Relaxed structures from a DFT study of MoF6 adsorbed on bare Ir(111)

They can include metastable forms and reference structures, such as a clean host or a free molecule. Learned potentials proposed many of the starting structures, and made any amorphous part.

A slab (F6Ir64Mo), relaxed in r2SCAN+rVV10 with the first 32 atoms held:
71
Lattice="10.8437 0 0 -5.4218 9.3909 0 0 0 28" pbc="T T F"
Ir 0 1.565 5
Ir 2.711 1.565 5
Ir 5.422 1.565 5
Ir 8.133 1.565 5
Ir -1.355 3.913 5
Ir 1.355 3.913 5
Ir 4.066 3.913 5
Ir 6.777 3.913 5
Ir -2.711 6.261 5
Ir 0 6.261 5
Ir 2.711 6.261 5
Ir 5.422 6.261 5
Ir -4.066 8.608 5
Ir -1.355 8.608 5
Ir 1.355 8.608 5
Ir 4.066 8.608 5
Ir 1.355 0.783 7.213
Ir 4.066 0.783 7.213
Ir 6.777 0.783 7.213
Ir 9.488 0.783 7.213
Ir 0 3.13 7.213
Ir 2.711 3.13 7.213
Ir 5.422 3.13 7.213
Ir 8.133 3.13 7.213
Ir -1.355 5.478 7.213
Ir 1.355 5.478 7.213
Ir 4.066 5.478 7.213
Ir 6.777 5.478 7.213
Ir -2.711 7.826 7.213
Ir 0 7.826 7.213
Ir 2.711 7.826 7.213
Ir 5.422 7.826 7.213
Ir -1.35 2.345 9.384
Ir 1.361 2.344 9.382
Ir 4.071 2.345 9.386
Ir 6.783 2.345 9.391
Ir -2.706 4.692 9.391
Ir 0.005 4.698 9.402
Ir 2.714 4.7 9.404
Ir 5.426 4.693 9.392
Ir -4.062 7.04 9.385
Ir -1.344 7.037 9.401
Ir 1.36 7.041 9.419
Ir 4.064 7.038 9.403
Ir -5.416 9.388 9.382
Ir -2.705 9.387 9.383
Ir 0.011 9.385 9.401
Ir 2.711 9.386 9.402
Ir 0.005 1.562 11.56
Ir 2.714 1.562 11.56
Ir 5.423 1.574 11.559
Ir 8.142 1.573 11.559
Ir -1.357 3.901 11.559
Ir 1.361 3.887 11.554
Ir 4.079 3.898 11.56
Ir 6.784 3.909 11.565
Ir -0.015 6.245 11.583
Ir 2.738 6.245 11.584
Ir -2.718 6.255 11.559
Ir 5.44 6.257 11.56
Ir -4.061 8.607 11.559
Ir -1.37 8.617 11.555
Ir 1.361 8.629 11.583
Ir 4.092 8.617 11.554
F 0.057 6.29 13.896
F 2.661 6.288 13.888
F 1.357 8.547 13.894
Mo 1.362 7.042 15.082
F 1.365 5.501 16.076
F 0.029 7.812 16.08
F 2.704 7.814 16.065

A slab (F6Ir64Mo), relaxed in r2SCAN+rVV10 with the first 32 atoms held:
71
Lattice="10.8437 0 0 -5.4218 9.3909 0 0 0 28" pbc="T T F"
Ir 0 1.565 5
Ir 2.711 1.565 5
Ir 5.422 1.565 5
Ir 8.133 1.565 5
Ir -1.355 3.913 5
Ir 1.355 3.913 5
Ir 4.066 3.913 5
Ir 6.777 3.913 5
Ir -2.711 6.261 5
Ir 0 6.261 5
Ir 2.711 6.261 5
Ir 5.422 6.261 5
Ir -4.066 8.608 5
Ir -1.355 8.608 5
Ir 1.355 8.608 5
Ir 4.066 8.608 5
Ir 1.355 0.783 7.213
Ir 4.066 0.783 7.213
Ir 6.777 0.783 7.213
Ir 9.488 0.783 7.213
Ir 0 3.13 7.213
Ir 2.711 3.13 7.213
Ir 5.422 3.13 7.213
Ir 8.133 3.13 7.213
Ir -1.355 5.478 7.213
Ir 1.355 5.478 7.213
Ir 4.066 5.478 7.213
Ir 6.777 5.478 7.213
Ir -2.711 7.826 7.213
Ir 0 7.826 7.213
Ir 2.711 7.826 7.213
Ir 5.422 7.826 7.213
Ir -1.35 2.345 9.384
Ir 1.361 2.344 9.382
Ir 4.071 2.345 9.386
Ir 6.783 2.345 9.391
Ir -2.706 4.692 9.391
Ir 0.005 4.698 9.402
Ir 2.714 4.7 9.403
Ir 5.426 4.693 9.392
Ir -4.062 7.04 9.385
Ir -1.344 7.037 9.402
Ir 1.36 7.041 9.419
Ir 4.064 7.038 9.404
Ir -5.416 9.388 9.381
Ir -2.705 9.387 9.383
Ir 0.011 9.384 9.402
Ir 2.711 9.386 9.402
Ir 0.005 1.562 11.56
Ir 2.715 1.561 11.56
Ir 5.423 1.574 11.56
Ir 8.143 1.573 11.559
Ir -1.357 3.9 11.559
Ir 1.361 3.887 11.554
Ir 4.079 3.898 11.56
Ir 6.784 3.909 11.565
Ir -0.015 6.245 11.583
Ir 2.738 6.245 11.584
Ir -2.718 6.255 11.559
Ir 5.44 6.257 11.56
Ir -4.061 8.607 11.559
Ir -1.369 8.617 11.555
Ir 1.361 8.629 11.583
Ir 4.092 8.617 11.554
F 0.054 6.291 13.895
F 2.661 6.289 13.889
F 1.358 8.547 13.895
Mo 1.36 7.041 15.082
F 1.358 5.496 16.071
F 0.025 7.809 16.079
F 2.697 7.811 16.072

A slab (F6Ir64Mo), relaxed in r2SCAN+rVV10 with the first 32 atoms held:
71
Lattice="10.8437 0 0 -5.4218 9.3909 0 0 0 28" pbc="T T F"
Ir 0 1.565 5
Ir 2.711 1.565 5
Ir 5.422 1.565 5
Ir 8.133 1.565 5
Ir -1.355 3.913 5
Ir 1.355 3.913 5
Ir 4.066 3.913 5
Ir 6.777 3.913 5
Ir -2.711 6.261 5
Ir 0 6.261 5
Ir 2.711 6.261 5
Ir 5.422 6.261 5
Ir -4.066 8.608 5
Ir -1.355 8.608 5
Ir 1.355 8.608 5
Ir 4.066 8.608 5
Ir 1.355 0.783 7.213
Ir 4.066 0.783 7.213
Ir 6.777 0.783 7.213
Ir 9.488 0.783 7.213
Ir 0 3.13 7.213
Ir 2.711 3.13 7.213
Ir 5.422 3.13 7.213
Ir 8.133 3.13 7.213
Ir -1.355 5.478 7.213
Ir 1.355 5.478 7.213
Ir 4.066 5.478 7.213
Ir 6.777 5.478 7.213
Ir -2.711 7.826 7.213
Ir 0 7.826 7.213
Ir 2.711 7.826 7.213
Ir 5.422 7.826 7.213
Ir 1.356 2.341 9.384
Ir 4.076 2.345 9.379
Ir 6.801 2.332 9.421
Ir 9.485 2.334 9.412
Ir -2.705 4.689 9.388
Ir 0.006 4.694 9.384
Ir 2.72 4.722 9.424
Ir 5.425 4.697 9.393
Ir -4.063 7.042 9.383
Ir -1.348 7.04 9.387
Ir 1.373 7.044 9.43
Ir 4.074 7.044 9.387
Ir -2.712 9.389 9.387
Ir 0.024 9.381 9.41
Ir 2.718 9.385 9.399
Ir 5.415 9.379 9.387
Ir 0.033 1.57 11.555
Ir 2.715 1.567 11.558
Ir 5.393 1.582 11.553
Ir 8.146 1.582 11.613
Ir -1.347 3.925 11.56
Ir 1.353 3.901 11.559
Ir 4.075 3.897 11.56
Ir 6.781 3.923 11.563
Ir -0.026 6.238 11.558
Ir 2.733 6.241 11.614
Ir 5.461 6.25 11.554
Ir -2.702 6.257 11.56
Ir -4.059 8.606 11.559
Ir -1.376 8.604 11.554
Ir 1.318 8.613 11.564
Ir 4.079 8.602 11.721
F 2.925 6.639 13.645
F 1.598 8.626 13.578
F 8.319 1.212 13.702
Mo 3.679 8.671 14.061
F 5.006 7.494 14.57
F 10.353 0.485 14.667
F 2.717 8.396 15.633

A slab (F6Ir64Mo), relaxed in rev-vdW-DF2 with the first 32 atoms held:
71
Lattice="10.9141 0 0 -5.4571 9.4519 0 0 0 28.182" pbc="T T F"
Ir 0 1.575 5.033
Ir 2.729 1.575 5.033
Ir 5.457 1.575 5.033
Ir 8.186 1.575 5.033
Ir -1.364 3.938 5.033
Ir 1.364 3.938 5.033
Ir 4.092 3.938 5.033
Ir 6.821 3.938 5.033
Ir -2.729 6.302 5.033
Ir 0 6.302 5.033
Ir 2.729 6.302 5.033
Ir 5.457 6.302 5.033
Ir -4.092 8.664 5.033
Ir -1.364 8.664 5.033
Ir 1.364 8.664 5.033
Ir 4.092 8.664 5.033
Ir 1.364 0.788 7.26
Ir 4.092 0.788 7.26
Ir 6.821 0.788 7.26
Ir 9.55 0.788 7.26
Ir 0 3.15 7.26
Ir 2.729 3.15 7.26
Ir 5.457 3.15 7.26
Ir 8.186 3.15 7.26
Ir -1.364 5.514 7.26
Ir 1.364 5.514 7.26
Ir 4.092 5.514 7.26
Ir 6.821 5.514 7.26
Ir -2.729 7.877 7.26
Ir 0 7.877 7.26
Ir 2.729 7.877 7.26
Ir 5.457 7.877 7.26
Ir -1.359 2.36 9.444
Ir 6.826 2.357 9.45
Ir -2.723 4.723 9.447
Ir 5.461 4.725 9.444
Ir 4.087 7.079 9.445
Ir 6.82 7.087 9.447
Ir -2.718 9.45 9.439
Ir 5.458 9.445 9.443
Ir 1.373 2.39 9.482
Ir 4.096 2.366 9.455
Ir 0.016 4.729 9.487
Ir 2.734 4.734 9.458
Ir -1.342 7.079 9.471
Ir 1.367 7.085 9.457
Ir 0.025 9.437 9.484
Ir 2.723 9.437 9.473
Ir -0.003 1.565 11.634
Ir 2.737 1.559 11.635
Ir 5.459 1.588 11.639
Ir 8.194 1.587 11.634
Ir -1.392 3.914 11.631
Ir 4.129 3.927 11.629
Ir 6.829 3.936 11.636
Ir -2.752 6.298 11.629
Ir -0.041 6.303 11.639
Ir 5.464 6.298 11.634
Ir -4.09 8.666 11.632
Ir -1.394 8.68 11.629
Ir 4.127 8.668 11.627
Ir 1.382 3.912 11.684
Ir 1.382 8.677 11.692
Ir 2.737 6.306 11.8
F 0.241 6.29 13.665
F 1.565 4.308 13.779
F 1.571 8.3 13.754
Mo 2.342 6.269 14.164
F 3.652 7.469 14.698
F 3.618 5.065 14.755
F 1.351 6.436 15.748

A slab (F6Ir64Mo), relaxed in vdW-DF2 with the first 32 atoms held:
71
Lattice="11.2731 0 0 -5.6365 9.7628 0 0 0 29.1088" pbc="T T F"
Ir 0 1.627 5.198
Ir 2.818 1.627 5.198
Ir 5.637 1.627 5.198
Ir 8.455 1.627 5.198
Ir -1.409 4.068 5.198
Ir 1.409 4.068 5.198
Ir 4.227 4.068 5.198
Ir 7.045 4.068 5.198
Ir -2.818 6.509 5.198
Ir 0 6.509 5.198
Ir 2.818 6.509 5.198
Ir 5.637 6.509 5.198
Ir -4.227 8.949 5.198
Ir -1.409 8.949 5.198
Ir 1.409 8.949 5.198
Ir 4.227 8.949 5.198
Ir 1.409 0.814 7.499
Ir 4.227 0.814 7.499
Ir 7.045 0.814 7.499
Ir 9.864 0.814 7.499
Ir 0 3.254 7.499
Ir 2.818 3.254 7.499
Ir 5.637 3.254 7.499
Ir 8.455 3.254 7.499
Ir -1.409 5.695 7.499
Ir 1.409 5.695 7.499
Ir 4.227 5.695 7.499
Ir 7.045 5.695 7.499
Ir -2.818 8.136 7.499
Ir 0 8.136 7.499
Ir 2.818 8.136 7.499
Ir 5.637 8.136 7.499
Ir 2.827 0.001 9.741
Ir -1.406 2.44 9.748
Ir 5.635 4.884 9.748
Ir 5.631 9.757 9.745
Ir 4.227 2.447 9.76
Ir 7.047 2.435 9.754
Ir 1.415 2.482 9.798
Ir -2.816 4.881 9.751
Ir 0.018 4.891 9.801
Ir 2.822 4.897 9.764
Ir -1.384 7.312 9.781
Ir 1.411 7.319 9.76
Ir 4.212 7.309 9.752
Ir 7.04 7.323 9.75
Ir 0.027 9.746 9.797
Ir 2.806 9.743 9.786
Ir -0.008 1.614 12.013
Ir 2.824 1.607 12.015
Ir 5.634 1.646 12.019
Ir 8.463 1.643 12.013
Ir -1.447 4.038 12.01
Ir 4.272 4.059 12.009
Ir 7.051 4.067 12.016
Ir -2.853 6.507 12.007
Ir -0.057 6.511 12.012
Ir 5.64 6.506 12.016
Ir -4.227 8.954 12.011
Ir -1.452 8.972 12.008
Ir 4.266 8.954 12.007
Ir 1.428 4.035 12.073
Ir 1.429 8.97 12.08
Ir 2.833 6.511 12.255
F 0.248 6.505 14.087
F 1.599 4.472 14.218
F 1.605 8.562 14.194
Mo 2.384 6.485 14.645
F 3.685 5.257 15.244
F 3.702 7.713 15.211
F 1.348 6.607 16.25
